Relaxed structures from a DFT study of the reaction Si-F + NH3 → Si-NH2 + HF of one molecule with one Si-F bond in fluorosilicate glass (SiOF) with 7% F (modelled as Si36F8O68)

They can include metastable forms, forms that only their symmetry keeps from distorting, and reference structures, such as a clean host or a free molecule. Many lattices were held, and may come from another functional. Learned potentials proposed many of the starting structures, and made any amorphous part.

A cell of the film with the gas or its products, at a minimum along the reaction's path (8 F, 3 H, 1 N, 68 O and 36 Si atoms), relaxed in r2SCAN+rVV10:
116
Lattice="11.5914 -0.0916 -0.1831 -0.0939 12.4355 0.1593 -0.1826 0.161 11.8605" pbc="T T T"
O 10.146 3.276 -0.059
O 5.078 0.054 0.037
O 5.399 3.218 -0.008
O 10.87 0.72 0.268
F 6.034 7.192 0.318
Si 0.891 7.528 0.29
O 2.12 8.59 0.281
Si 8.988 4.263 0.462
O 1.481 6.038 0.498
O 8.966 11.195 0.589
Si 10.532 11.565 0.616
Si 2.894 5.338 0.787
Si 7.515 10.556 0.789
O 7.793 3.373 1.077
Si 6.247 3.055 1.34
O 2.638 3.838 1.324
O 11.49 7.799 1.323
O 7.628 9.007 1.258
Si 5.59 0.09 1.577
O 9.61 5.162 1.645
Si 6.688 7.752 1.645
H 8.86 1.269 1.93
O 6.182 1.557 1.904
F 3.642 6.17 1.912
O 6.649 11.396 1.884
O 11.151 11.154 2.037
O 7.509 6.556 2.342
F 5.69 4.054 2.431
F 0.972 2.27 2.531
H 10.288 1.62 2.642
Si 2.251 3.189 2.742
O 5.519 8.2 2.661
N 9.361 1.229 2.814
O 4.27 12.282 2.762
Si 8.898 5.944 2.879
Si 11.333 7.699 2.934
O 3.474 2.283 3.252
O 9.866 7.146 3.315
H 8.882 1.878 3.436
Si 10.826 10.646 3.529
O 11.417 9.143 3.62
O 0.864 6.787 3.712
Si 3.794 0.798 3.793
O 1.883 4.34 3.786
O 9.246 10.724 3.889
O 8.683 4.958 4.149
Si 5.344 7.895 4.233
O 2.424 0.199 4.354
F 5.357 6.339 4.511
Si 1.047 5.448 4.595
O 11.21 4.736 4.81
O 3.949 8.484 4.763
O 0.002 11.596 4.837
O 6.939 11.785 4.829
O 4.906 0.84 4.966
O 6.59 8.568 5.012
Si 8.469 11.353 5.168
Si 9.706 4.415 5.296
O 9.532 2.814 5.427
O 2.125 10.21 5.535
Si 1.469 11.68 5.474
O 9.356 0.151 5.672
Si 5.639 12.034 5.759
O 1.879 5.807 5.927
Si 3.559 9.576 5.888
O 4.683 10.737 5.861
Si 7.488 8.782 6.33
O 8.342 10.141 6.256
Si 9.691 1.535 6.411
O 8.451 7.514 6.486
O 9.434 5.12 6.729
O 11.197 1.538 7.002
O 1.422 12.288 6.964
O 3.057 3.813 7.259
O 3.466 8.864 7.328
O 6.118 12.385 7.259
Si 2.286 5.227 7.365
Si 9.015 6.449 7.55
O 8.621 1.709 7.594
F 6.531 8.872 7.593
Si 0.794 0.798 7.9
O 4.443 1.651 7.92
O 3.174 6.342 8.126
F 0.958 4.966 8.207
O 10.265 7.109 8.313
O 1.148 7.981 8.324
Si 5.54 0.583 8.418
Si 3.259 2.644 8.373
Si 2.768 7.892 8.401
O 1.898 1.796 8.517
O 7.857 6.124 8.628
Si 11.367 8.05 8.986
O 10.964 9.63 8.981
Si 8.097 2.026 9.063
O 7.91 3.604 9.235
O 0.058 12.302 9.217
O 6.686 1.289 9.312
O 4.77 11.879 9.511
Si 7.417 5.049 9.736
O 3.686 3.362 9.752
O 5.809 5.035 9.897
O 3.236 8.321 9.881
Si 0.146 10.894 9.992
O 1.706 10.466 10.143
O 9.159 1.505 10.158
F 0.038 2.472 10.398
Si 4.594 4.311 10.684
O -0.048 7.715 10.726
Si 2.717 9.455 10.913
Si 5.022 11.405 11.032
Si 10.355 2.053 11.088
O 8.189 5.349 11.139
O 6.526 10.827 11.238
O 3.634 5.435 11.337
O 11.089 10.938 11.279
O 3.982 10.257 11.466

A cell of the film with the gas or its products, at a minimum along the reaction's path (8 F, 3 H, 1 N, 68 O and 36 Si atoms), relaxed in r2SCAN+rVV10:
116
Lattice="11.5914 -0.0916 -0.1831 -0.0939 12.4355 0.1593 -0.1826 0.161 11.8605" pbc="T T T"
O 10.104 3.356 -0.108
O 5.372 3.247 0.025
O 4.989 0.081 0.113
O 10.581 0.794 0.342
Si 0.811 7.536 0.327
O 2.032 8.603 0.337
F 5.901 7.192 0.363
Si 8.908 4.269 0.473
O 1.401 6.047 0.55
F 1.817 0.334 0.592
O 8.863 11.162 0.696
Si 10.404 11.618 0.655
Si 2.817 5.346 0.839
Si 7.396 10.558 0.863
O 7.791 3.275 1.075
H 1.491 0.974 1.252
O 11.394 7.816 1.346
O 7.497 9.005 1.31
Si 6.228 3.047 1.366
O 2.577 3.842 1.362
Si 5.491 0.111 1.652
O 9.51 5.155 1.679
Si 6.564 7.744 1.687
O 6.096 1.573 1.971
F 3.558 6.18 1.966
O 6.533 11.396 1.964
H 0.063 2.38 2.053
O 11.077 11.272 2.073
N 0.934 2.022 2.438
F 5.738 4.098 2.441
O 7.408 6.554 2.365
O 5.408 8.185 2.719
Si 2.165 3.173 2.772
Si 8.801 5.96 2.905
O 4.191 12.329 2.865
Si 11.232 7.734 2.954
H 0.712 1.361 3.18
O 9.767 7.172 3.322
O 3.428 2.366 3.381
Si 10.745 10.706 3.539
O 11.279 9.192 3.626
O 1.72 4.367 3.755
O 0.78 6.857 3.756
Si 3.737 0.868 3.884
O 9.161 10.89 3.86
O 8.599 5.005 4.195
Si 5.258 7.913 4.297
O 2.349 0.276 4.439
Si 0.973 5.498 4.611
F 5.283 6.364 4.61
O 3.865 8.505 4.829
O -0.062 11.654 4.843
O 11.128 4.846 4.884
O 6.845 11.791 4.901
O 6.512 8.613 5.047
O 4.84 0.886 5.065
Si 8.386 11.393 5.197
Si 9.629 4.47 5.336
O 9.508 2.861 5.41
Si 1.393 11.717 5.522
O 9.27 0.222 5.642
O 2.035 10.243 5.554
Si 5.551 12.058 5.835
O 1.872 5.819 5.91
Si 3.465 9.607 5.936
O 4.579 10.774 5.908
O 8.346 10.142 6.234
Si 7.436 8.815 6.348
Si 9.597 1.596 6.411
O 8.363 7.525 6.515
O 9.326 5.131 6.787
O 1.307 12.302 7.014
O 11.081 1.56 7.053
O 3.009 3.852 7.317
O 6.036 12.379 7.338
Si 2.228 5.262 7.372
O 3.365 8.918 7.383
O 8.471 1.788 7.539
Si 8.923 6.474 7.597
F 6.501 8.972 7.619
Si 0.691 0.831 7.945
O 4.355 1.667 7.969
F 0.867 5.005 8.164
O 3.08 6.389 8.156
Si 3.178 2.669 8.422
O 10.173 7.144 8.351
Si 2.666 7.934 8.448
O 1.049 8.023 8.351
Si 5.456 0.609 8.482
O 1.8 1.842 8.526
O 7.762 6.181 8.683
Si 8.006 2.089 9.035
Si 11.276 8.083 9.028
O 10.867 9.661 9.043
O 7.813 3.66 9.239
O 6.616 1.333 9.344
O -0.039 12.334 9.258
O 4.681 11.923 9.587
O 3.601 3.362 9.816
Si 7.305 5.089 9.768
O 5.697 5.064 9.91
O 3.126 8.357 9.93
Si 0.045 10.937 10.049
O 9.135 1.578 10.06
O 1.596 10.495 10.212
F 0.036 2.414 10.516
Si 4.514 4.322 10.733
O -0.121 7.722 10.759
Si 2.615 9.49 10.973
Si 10.259 2.091 11.082
Si 4.921 11.439 11.105
O 8.051 5.364 11.192
O 6.425 10.855 11.306
O 10.94 11.007 11.307
O 3.558 5.446 11.388
O 3.886 10.282 11.523

A cell of the film after the reaction, with the volatile product taken out (7 F, 2 H, 1 N, 68 O and 36 Si atoms), relaxed in r2SCAN+rVV10:
114
Lattice="11.5914 -0.0916 -0.1831 -0.0939 12.4355 0.1593 -0.1826 0.161 11.8605" pbc="T T T"
O 5.393 3.239 -0.014
O 5.023 0.07 0.067
O 2.053 8.607 0.349
O 10.592 0.824 0.386
Si 8.91 4.298 0.444
F 5.882 7.223 0.37
Si 0.846 7.519 0.362
O 1.439 6.045 0.63
O 8.921 11.113 0.659
Si 10.433 11.646 0.678
Si 7.437 10.546 0.84
Si 2.85 5.316 0.889
O 7.802 3.298 1.054
Si 6.239 3.057 1.335
O 7.512 9 1.313
O 2.597 3.815 1.4
O 11.412 7.828 1.357
Si 5.532 0.117 1.609
O 9.515 5.177 1.653
Si 6.564 7.751 1.694
O 6.118 1.58 1.935
O 6.591 11.42 1.922
F 3.629 6.158 1.985
O 11.103 11.336 2.112
H 11.38 2.628 2.337
F 5.731 4.096 2.411
O 7.401 6.547 2.354
H 0.663 1.303 2.539
O 5.427 8.204 2.74
N 0.669 2.287 2.774
Si 2.083 3.199 2.821
O 4.208 12.313 2.784
Si 8.802 5.963 2.888
Si 11.221 7.754 2.962
O 3.313 2.28 3.342
O 9.757 7.18 3.312
O 11.233 9.219 3.608
Si 10.713 10.735 3.56
Si 3.675 0.792 3.816
O 1.841 4.495 3.758
O 0.776 6.917 3.803
O 9.119 10.928 3.823
O 8.61 5.003 4.175
O 2.325 0.068 4.285
Si 5.254 7.907 4.313
Si 0.994 5.539 4.621
F 5.296 6.355 4.609
O 11.15 4.822 4.819
O 3.847 8.482 4.827
O -0.124 11.602 4.936
O 6.784 11.771 4.864
O 4.747 0.833 5.029
O 6.489 8.604 5.091
Si 8.336 11.416 5.165
Si 9.655 4.478 5.31
O 9.506 2.878 5.419
Si 1.377 11.661 5.507
O 9.198 0.256 5.607
O 1.983 10.169 5.631
Si 5.495 12.036 5.809
O 4.54 10.742 5.928
O 1.822 5.855 5.97
Si 3.438 9.562 5.957
O 8.33 10.17 6.209
Si 9.597 1.598 6.395
Si 7.443 8.834 6.365
O 8.398 7.563 6.527
O 9.377 5.17 6.752
O 11.089 1.516 7.015
O 1.398 12.359 6.955
O 2.987 3.836 7.299
O 6.017 12.393 7.291
Si 2.198 5.239 7.401
O 3.389 8.847 7.396
O 8.509 1.794 7.56
Si 8.944 6.484 7.589
F 6.54 8.997 7.658
Si 0.72 0.82 7.9
O 4.361 1.666 7.987
F 0.847 4.955 8.2
O 3.057 6.339 8.213
Si 3.174 2.666 8.417
O 10.172 7.141 8.393
O 1.055 8.021 8.384
Si 5.466 0.596 8.461
O 1.798 1.835 8.535
Si 2.671 7.895 8.473
O 7.761 6.152 8.64
Si 8.021 2.074 9.05
Si 11.289 8.057 9.076
O 10.877 9.636 9.138
O 0.008 12.286 9.196
O 6.64 1.289 9.33
O 7.792 3.639 9.265
O 4.706 11.887 9.555
Si 7.295 5.088 9.749
O 3.588 3.378 9.804
O 5.686 5.081 9.89
O 3.15 8.327 9.948
O 9.145 1.572 10.091
Si 0.094 10.935 10.06
O 1.646 10.491 10.217
F 0.057 2.37 10.544
Si 4.511 4.331 10.72
O -0.081 7.663 10.791
Si 2.652 9.468 10.98
Si 10.269 2.107 11.107
Si 4.964 11.414 11.073
O 8.042 5.392 11.169
O 6.47 10.838 11.279
O 11.071 11.107 11.347
O 3.56 5.434 11.412
O 3.926 10.266 11.52
O 9.926 3.556 11.713

A cell of the film with the gas or its products, at a minimum along the reaction's path (8 F, 3 H, 1 N, 68 O and 36 Si atoms), relaxed in r2SCAN+rVV10:
116
Lattice="12.0532 0.0236 -0.2607 0.0233 12.0602 -0.1696 -0.2632 -0.1715 11.6149" pbc="T T T"
Si 4.127 11.271 -0.079
O 10.846 2.568 0.102
O 3.286 7.303 0.06
O 8.897 0.824 0.417
O 10.589 8.402 0.407
O 5.614 11.015 0.53
O 7.005 7.323 0.727
O 3.497 2.538 0.876
O 3.203 12.043 0.994
Si 4.624 3.697 1.075
Si 9.822 1.905 1.179
O 3.893 5.089 1.314
Si 3.302 6.568 1.486
O 8.794 2.977 1.812
Si 2.919 1.397 1.878
O 1.782 6.556 1.996
Si 10.518 8.397 1.984
O 8.305 5.519 2.131
Si 7.773 7.05 2.13
Si 6.058 11.21 2.065
O 1.348 1.556 2.153
O 10.75 1.227 2.295
F 7.438 10.486 2.292
O 5.505 3.268 2.38
O 8.998 8.046 2.416
O 6.208 0.711 2.594
O 4.212 7.298 2.611
O 10.95 9.846 2.596
O 11.472 7.257 2.654
Si 8.832 4.201 2.865
O 4.899 10.536 2.954
Si 0.169 1.282 3.22
O 3.78 1.503 3.272
Si 5.358 1.918 3.273
O 10.361 4.346 3.344
Si 0.848 6.616 3.299
O 6.726 7.216 3.342
O 0.401 11.9 3.739
O 0.752 5.099 3.859
Si 5.219 7.264 3.877
Si 11.442 10.707 3.861
Si 11.72 4.068 4.146
O 7.935 3.861 4.172
O 0.172 2.522 4.261
O 2.675 9.83 4.277
Si 4.278 10.034 4.341
O 1.534 7.494 4.477
O 10.162 11.357 4.602
O 5.985 2.182 4.739
O 4.957 8.617 4.732
O 8.54 1.403 4.941
O 4.971 6.028 4.906
Si 7.498 2.629 5.104
Si 1.616 8.956 5.149
O 0.191 9.715 5.146
O 4.59 11.131 5.475
F 7.466 9.899 5.587
Si 9.543 0.42 5.741
O 11.501 4.355 5.726
F 11.316 6.938 6.006
F 10.716 1.293 6.348
Si 4.776 5.865 6.502
F 7.508 3.074 6.619
Si 11.862 5.596 6.669
O 2.072 8.814 6.7
O 3.744 4.628 6.794
O 8.812 11.765 6.797
Si 7.686 10.628 6.979
O 4.103 7.183 7.132
Si 4.748 11.146 7.076
O 1.396 5.794 7.158
O 6.175 5.628 7.257
O 6.314 11.358 7.412
Si 3.316 8.462 7.679
O 4.299 9.74 7.735
O 3.823 0.288 7.819
Si 2.485 4.768 7.79
H 11.07 8.341 7.788
O 8.176 9.513 8.036
O 1.688 3.405 8.113
O 11.192 5.412 8.099
O 8.569 5.515 8.25
Si 7.002 5.341 8.613
N 11.698 8.45 8.586
H 0.441 7.797 8.724
H 0.033 9.368 8.783
Si 9.937 5.53 9.108
O 11.674 2.362 9.247
O 6.641 3.863 9.156
F 3.041 5.342 9.165
O 2.78 8.149 9.178
Si 3.608 0.96 9.269
O 4.464 2.331 9.326
O 2.041 1.28 9.542
Si 1.193 2.644 9.457
O 9.181 1.647 9.646
Si 8.449 9.813 9.625
O 6.696 6.374 9.808
O 7.967 11.342 9.797
O 9.936 4.21 10.029
O 10.131 6.863 9.968
O 10.005 9.632 9.979
Si 10.353 2.66 10.133
Si 5.805 2.854 10.079
O 4.086 -0.097 10.375
O 6.689 1.555 10.449
Si 10.841 8.275 10.444
Si 8.098 0.778 10.504
O 5.073 8.218 10.52
O 7.587 8.797 10.507
F 1.502 3.6 10.687
Si 3.471 8.275 10.651
Si 6.537 7.622 10.809
F 0.354 8.334 11.118
O 3.089 9.734 11.222
O 5.339 3.624 11.419

A cell of the film with the gas or its products, at a minimum along the reaction's path (8 F, 3 H, 1 N, 68 O and 36 Si atoms), relaxed in r2SCAN+rVV10:
116
Lattice="12.0532 0.0236 -0.2607 0.0233 12.0602 -0.1696 -0.2632 -0.1715 11.6149" pbc="T T T"
Si 4.039 11.195 -0.074
O 3.205 7.222 0.04
O 10.838 2.498 0.095
O 8.898 0.757 0.444
O 11.014 8.448 0.446
O 5.539 10.976 0.516
O 7.027 7.122 0.651
O 3.462 2.469 0.901
O 3.109 11.976 0.99
Si 4.618 3.602 1.076
Si 9.829 1.845 1.196
O 3.924 5.023 1.265
Si 3.313 6.49 1.467
O 8.817 2.926 1.835
Si 2.888 1.328 1.905
O 1.814 6.46 2.041
Si 10.617 8.362 2.008
Si 6.035 11.154 2.036
Si 7.805 6.965 2.061
O 1.336 1.538 2.241
O 8.324 5.445 2.196
O 9.063 7.966 2.154
F 7.402 10.392 2.21
O 10.758 1.188 2.324
O 5.48 3.195 2.4
O 4.268 7.244 2.539
O 6.224 0.649 2.575
O 11.515 7.211 2.712
O 10.908 9.815 2.655
Si 8.833 4.117 2.924
O 4.882 10.505 2.946
Si 0.153 1.246 3.298
O 3.786 1.393 3.276
Si 5.356 1.832 3.278
Si 0.885 6.523 3.348
O 6.782 7.251 3.276
O 10.343 4.284 3.447
Si 5.267 7.234 3.815
O 0.39 11.854 3.798
O 0.748 5.006 3.88
Si 11.439 10.658 3.932
O 7.906 3.754 4.199
Si 11.709 4.023 4.247
O 2.667 9.726 4.223
Si 4.261 9.972 4.32
O 0.133 2.464 4.368
O 1.579 7.381 4.531
O 4.978 8.568 4.686
O 10.176 11.308 4.686
O 5.968 2.077 4.751
O 5.016 5.984 4.827
O 8.518 1.282 4.949
Si 7.486 2.507 5.125
Si 1.636 8.872 5.15
O 0.207 9.605 5.125
F 7.376 10.014 5.517
O 4.521 11.059 5.474
Si 9.555 0.375 5.823
O 11.523 4.401 5.81
F 11.33 6.989 6.081
F 10.627 1.397 6.373
Si 4.739 5.794 6.41
F 7.497 2.947 6.643
O 3.639 4.604 6.651
O 2.114 8.794 6.693
Si 11.845 5.655 6.766
Si 7.597 10.661 6.95
O 8.758 11.765 6.865
O 4.122 7.128 7.064
Si 4.687 11.09 7.073
O 6.101 5.447 7.191
O 1.376 5.812 7.291
O 6.238 11.409 7.405
N 11.744 11.125 7.482
H 0.601 11.527 7.566
Si 3.341 8.391 7.668
O 4.345 9.659 7.741
O 3.692 0.183 7.812
Si 2.481 4.733 7.77
H -0.146 10.098 7.82
O 7.998 9.465 7.958
O 1.681 3.37 8.099
O 8.472 5.446 8.238
O 11.11 5.456 8.168
H 11.459 11.446 8.407
Si 6.903 5.222 8.569
F 3.193 5.21 9.11
Si 9.818 5.43 9.121
O 11.659 2.336 9.234
O 6.615 3.747 9.157
O 2.843 8.05 9.163
Si 3.544 0.872 9.264
O 4.464 2.199 9.306
Si 1.175 2.63 9.449
Si 8.384 9.659 9.524
O 1.998 1.255 9.556
O 9.213 1.482 9.648
O 6.514 6.288 9.712
O 9.957 9.34 9.762
O 8.023 11.189 9.856
O 9.822 4.078 9.987
Si 10.328 2.559 10.123
Si 5.802 2.709 10.069
O 9.899 6.7 10.12
F 0.09 7.982 10.165
O 4.017 11.863 10.196
O 6.704 1.412 10.412
Si 8.116 0.647 10.519
Si 10.671 8.075 10.481
O 7.581 8.63 10.451
O 5.049 8.185 10.633
F 1.482 3.596 10.671
Si 3.441 8.202 10.658
Si 6.486 7.494 10.771
O 3.01 9.646 11.242
O 5.344 3.455 11.426

A cell of the film with the gas or its products, at a minimum along the reaction's path (8 F, 3 H, 1 N, 68 O and 36 Si atoms), relaxed in r2SCAN+rVV10:
116
Lattice="12.0532 0.0236 -0.2607 0.0233 12.0602 -0.1696 -0.2632 -0.1715 11.6149" pbc="T T T"
O 3.303 7.238 -0.059
Si 3.939 11.277 -0.138
O 10.754 2.706 0.09
O 8.859 0.901 0.401
O 10.919 8.553 0.4
O 5.466 11.168 0.408
O 7.064 7.222 0.604
O 3.548 2.46 0.862
O 3.003 12.023 0.945
Si 4.602 3.674 1.069
Si 9.792 1.971 1.175
O 3.813 5.041 1.303
Si 3.305 6.558 1.402
Si 2.89 1.383 1.871
O 8.788 2.994 1.911
Si 6.005 11.245 1.921
O 1.803 6.683 1.956
Si 7.808 7.056 2.033
Si 10.586 8.475 1.971
F 7.363 10.45 2.013
O 10.769 1.275 2.241
O 1.351 1.687 2.189
O 8.34 5.539 2.154
O 9.041 8.081 2.18
O 5.479 3.271 2.387
O 6.241 0.71 2.546
O 4.285 7.308 2.454
O 10.915 9.932 2.598
O 11.504 7.337 2.663
O 4.868 10.551 2.821
Si 8.826 4.235 2.94
Si 0.157 1.366 3.222
O 3.8 1.421 3.237
Si 5.365 1.892 3.242
O 6.771 7.3 3.242
Si 0.884 6.663 3.273
O 10.332 4.422 3.466
O 0.761 5.122 3.74
O 0.417 11.971 3.712
Si 5.249 7.302 3.754
Si 11.464 10.782 3.855
O 7.884 3.914 4.221
Si 11.746 4.153 4.173
O 2.67 9.832 4.171
Si 4.269 10.059 4.222
O 0.119 2.58 4.294
O 1.562 7.499 4.488
O 4.971 8.653 4.603
O 10.21 11.446 4.619
O 5.987 2.145 4.713
O 4.956 6.064 4.77
O 8.568 1.464 4.948
Si 7.473 2.644 5.117
Si 1.637 8.992 5.109
O 0.217 9.753 5.088
O 4.577 11.168 5.346
F 7.471 10.067 5.447
O 11.66 4.528 5.742
Si 9.58 0.501 5.76
F 11.368 7.12 5.928
F 10.729 1.39 6.382
Si 4.679 5.9 6.357
F 7.444 3.043 6.644
O 3.535 4.764 6.635
Si 11.845 5.811 6.691
O 2.12 8.927 6.655
O 8.848 11.818 6.801
Si 7.653 10.743 6.872
Si 4.75 11.227 6.944
O 4.131 7.273 6.987
O 6.03 5.536 7.142
O 6.305 11.54 7.255
O 1.337 6.032 7.368
Si 3.384 8.545 7.596
O 4.394 9.805 7.63
O 3.791 0.333 7.691
Si 2.434 4.924 7.816
O 7.99 9.579 7.932
O 10.959 5.636 7.99
O 1.625 3.581 8.156
O 8.381 5.546 8.191
Si 6.82 5.335 8.53
Si 9.752 5.598 9.036
O 6.49 3.869 9.116
F 3.24 5.388 9.104
O 2.92 8.211 9.111
Si 3.47 0.937 9.151
H 0.425 8.298 9.201
O 1.894 1.27 9.265
O 11.628 2.517 9.258
O 4.357 2.276 9.358
Si 1.159 2.695 9.424
Si 8.362 9.828 9.496
O 9.162 1.68 9.628
O 6.459 6.433 9.661
O 9.936 9.562 9.748
O 7.967 11.359 9.791
O 9.785 4.274 9.941
O 9.824 6.922 9.961
Si 5.713 2.828 10.055
Si 10.284 2.758 10.111
O 3.818 11.871 10.077
N 0.221 8.137 10.186
O 6.645 1.548 10.386
H 0.555 6.61 10.412
Si 10.629 8.253 10.42
O 7.597 8.772 10.426
Si 8.075 0.812 10.477
F 0.571 5.627 10.512
Si 3.505 8.284 10.623
O 5.099 8.371 10.635
Si 6.515 7.624 10.738
H 0.819 8.764 10.725
F 1.669 3.362 10.758
O 2.962 9.671 11.265
O 5.314 3.609 11.413

A cell of the film after the reaction, with the volatile product taken out (7 F, 2 H, 1 N, 68 O and 36 Si atoms), relaxed in r2SCAN+rVV10:
114
Lattice="12.0532 0.0236 -0.2607 0.0233 12.0602 -0.1696 -0.2632 -0.1715 11.6149" pbc="T T T"
Si 4.033 11.357 -0.121
O 3.13 7.37 -0.006
O 10.809 2.628 0.05
O 8.871 0.888 0.401
O 11.011 8.471 0.379
O 5.536 11.16 0.465
O 7.07 7.151 0.585
O 3.45 2.634 0.873
Si 4.618 3.754 1.047
O 3.076 0.08 1.105
Si 9.807 1.971 1.153
O 3.94 5.187 1.206
Si 3.289 6.634 1.424
O 8.797 3.039 1.817
Si 2.874 1.484 1.864
Si 10.624 8.433 1.933
O 1.803 6.56 2.025
Si 7.814 7.07 2.02
Si 6.016 11.309 1.992
O 9.059 8.084 2.117
O 1.32 1.683 2.193
O 8.332 5.559 2.215
F 7.377 10.537 2.178
O 10.744 1.317 2.279
O 5.462 3.349 2.384
O 4.242 7.414 2.477
O 6.211 0.798 2.554
O 10.959 9.888 2.568
O 11.496 7.287 2.684
Si 8.842 4.222 2.915
O 4.846 10.653 2.879
Si 0.142 1.367 3.249
O 3.768 1.539 3.239
O 6.76 7.388 3.199
Si 5.337 1.98 3.252
Si 0.875 6.633 3.335
O 10.362 4.378 3.408
Si 5.251 7.385 3.748
O 0.381 11.963 3.721
Si 11.445 10.751 3.84
O 0.761 5.12 3.891
O 7.933 3.857 4.204
Si 11.715 4.125 4.229
O 2.655 9.867 4.201
O 0.134 2.564 4.343
Si 4.249 10.119 4.265
O 1.56 7.523 4.501
O 4.975 8.718 4.623
O 10.152 11.378 4.574
O 5.95 2.216 4.728
O 4.989 6.133 4.757
O 8.489 1.377 4.935
Si 7.47 2.619 5.115
Si 1.627 9.01 5.13
O 0.199 9.753 5.107
O 4.534 11.213 5.408
F 7.377 10.03 5.497
Si 9.528 0.426 5.729
O 11.501 4.489 5.791
F 11.247 7.073 6.031
F 10.685 1.327 6.321
Si 4.717 5.932 6.341
F 7.485 3.028 6.64
O 3.589 4.767 6.574
Si 11.788 5.763 6.739
O 2.12 8.929 6.67
O 8.826 11.755 6.794
Si 7.608 10.709 6.913
O 4.141 7.277 7.012
Si 4.719 11.249 7.005
O 6.07 5.543 7.114
O 1.32 5.956 7.252
O 6.281 11.54 7.315
Si 3.375 8.545 7.619
Si 2.439 4.878 7.702
O 4.37 9.818 7.675
O 3.746 0.351 7.752
O 1.658 3.506 8.033
O 7.962 9.543 7.964
O 11.066 5.532 8.139
O 8.438 5.564 8.169
Si 6.87 5.359 8.501
F 3.151 5.367 9.04
O 6.582 3.899 9.123
Si 9.765 5.548 9.084
O 2.906 8.211 9.131
Si 3.536 1.019 9.205
O 11.639 2.487 9.191
O 4.435 2.358 9.29
Si 1.157 2.76 9.383
H 0.518 8.826 9.367
O 1.982 1.385 9.474
Si 8.369 9.777 9.524
O 9.201 1.591 9.598
O 6.47 6.462 9.609
O 9.934 9.476 9.766
O 7.985 11.314 9.812
O 9.755 4.189 9.943
N 0.129 8.06 9.897
Si 5.788 2.851 10.038
Si 10.3 2.684 10.075
O 9.816 6.811 10.084
H 0.805 7.328 10.063
O 3.97 -0.062 10.301
O 6.689 1.548 10.354
Si 10.69 8.168 10.385
Si 8.096 0.77 10.472
O 7.556 8.769 10.464
F 1.489 3.725 10.602
Si 6.495 7.599 10.745
Si 3.456 8.349 10.652
O 5.052 8.292 10.707
O 3.016 9.795 11.215
O 5.357 3.584 11.41

A cell of the film after the reaction, with the volatile product taken out (7 F, 2 H, 1 N, 68 O and 36 Si atoms), relaxed in r2SCAN+rVV10:
114
Lattice="12.0532 0.0236 -0.2607 0.0233 12.0602 -0.1696 -0.2632 -0.1715 11.6149" pbc="T T T"
Si 4.052 11.367 -0.117
O 10.817 2.617 0.037
O 3.17 7.387 0.004
O 8.875 0.882 0.395
O 11.052 8.469 0.364
O 5.554 11.159 0.472
O 7.038 7.176 0.611
O 3.455 2.648 0.886
O 3.1 0.09 1.114
Si 9.813 1.966 1.142
Si 4.639 3.754 1.053
O 3.98 5.197 1.191
Si 3.329 6.641 1.426
O 8.805 3.041 1.8
Si 2.884 1.492 1.872
Si 10.649 8.425 1.914
O 1.844 6.559 2.03
Si 7.821 7.076 2.024
Si 6.022 11.309 2.003
O 9.084 8.071 2.088
O 1.326 1.679 2.19
O 8.319 5.556 2.204
F 7.384 10.543 2.202
O 10.747 1.312 2.269
O 5.471 3.352 2.398
O 4.284 7.413 2.483
O 6.207 0.798 2.569
O 10.975 9.88 2.554
O 11.521 7.28 2.665
Si 8.847 4.222 2.899
O 4.847 10.645 2.879
Si 0.143 1.363 3.241
O 6.796 7.405 3.229
O 3.768 1.553 3.253
Si 5.34 1.984 3.267
Si 0.898 6.628 3.327
O 10.369 4.391 3.383
O 0.383 11.96 3.716
Si 5.281 7.39 3.762
Si 11.45 10.745 3.83
O 0.774 5.114 3.877
O 7.949 3.846 4.193
Si 11.718 4.128 4.21
O 2.661 9.864 4.209
O 0.129 2.563 4.332
Si 4.255 10.117 4.269
O 1.567 7.518 4.503
O 4.984 8.72 4.635
O 10.151 11.369 4.555
O 5.959 2.221 4.742
O 5.018 6.135 4.767
O 8.492 1.367 4.943
Si 7.484 2.619 5.117
Si 1.629 9.006 5.132
O 0.2 9.749 5.102
O 4.543 11.216 5.407
F 7.387 10.007 5.496
Si 9.534 0.409 5.723
O 11.497 4.492 5.77
F 11.246 7.074 6.031
F 10.696 1.305 6.314
Si 4.723 5.931 6.346
F 7.511 3.044 6.637
O 3.592 4.766 6.563
Si 11.787 5.757 6.726
O 2.115 8.925 6.675
O 8.84 11.73 6.788
Si 7.619 10.688 6.911
O 4.138 7.275 7.01
Si 4.731 11.246 7.004
O 6.065 5.541 7.138
O 1.32 5.949 7.24
O 6.296 11.524 7.313
Si 3.376 8.543 7.618
Si 2.44 4.873 7.689
O 4.37 9.817 7.67
O 3.767 0.354 7.755
O 1.661 3.499 8.02
O 7.968 9.521 7.964
O 11.067 5.517 8.126
O 8.438 5.579 8.178
Si 6.875 5.357 8.519
F 3.149 5.365 9.028
O 6.606 3.891 9.133
Si 9.774 5.538 9.081
O 2.911 8.212 9.132
Si 3.553 1.025 9.205
O 11.647 2.473 9.179
O 4.448 2.367 9.288
H 0.498 8.794 9.278
Si 1.164 2.754 9.372
O 1.998 1.385 9.47
Si 8.386 9.757 9.522
O 9.213 1.568 9.588
O 6.471 6.444 9.64
O 9.953 9.459 9.751
O 8 11.292 9.813
O 9.755 4.169 9.925
N 0.153 8.06 9.877
Si 5.807 2.84 10.039
H 0.827 7.32 10.009
Si 10.307 2.667 10.061
O 9.848 6.792 10.091
O 3.994 -0.046 10.309
O 6.7 1.527 10.336
Si 10.717 8.156 10.371
Si 8.107 0.751 10.463
O 7.587 8.746 10.47
F 1.488 3.722 10.59
Si 3.47 8.366 10.647
O 5.069 8.325 10.675
Si 6.497 7.603 10.754
O 3.029 9.812 11.209
O 5.385 3.557 11.421
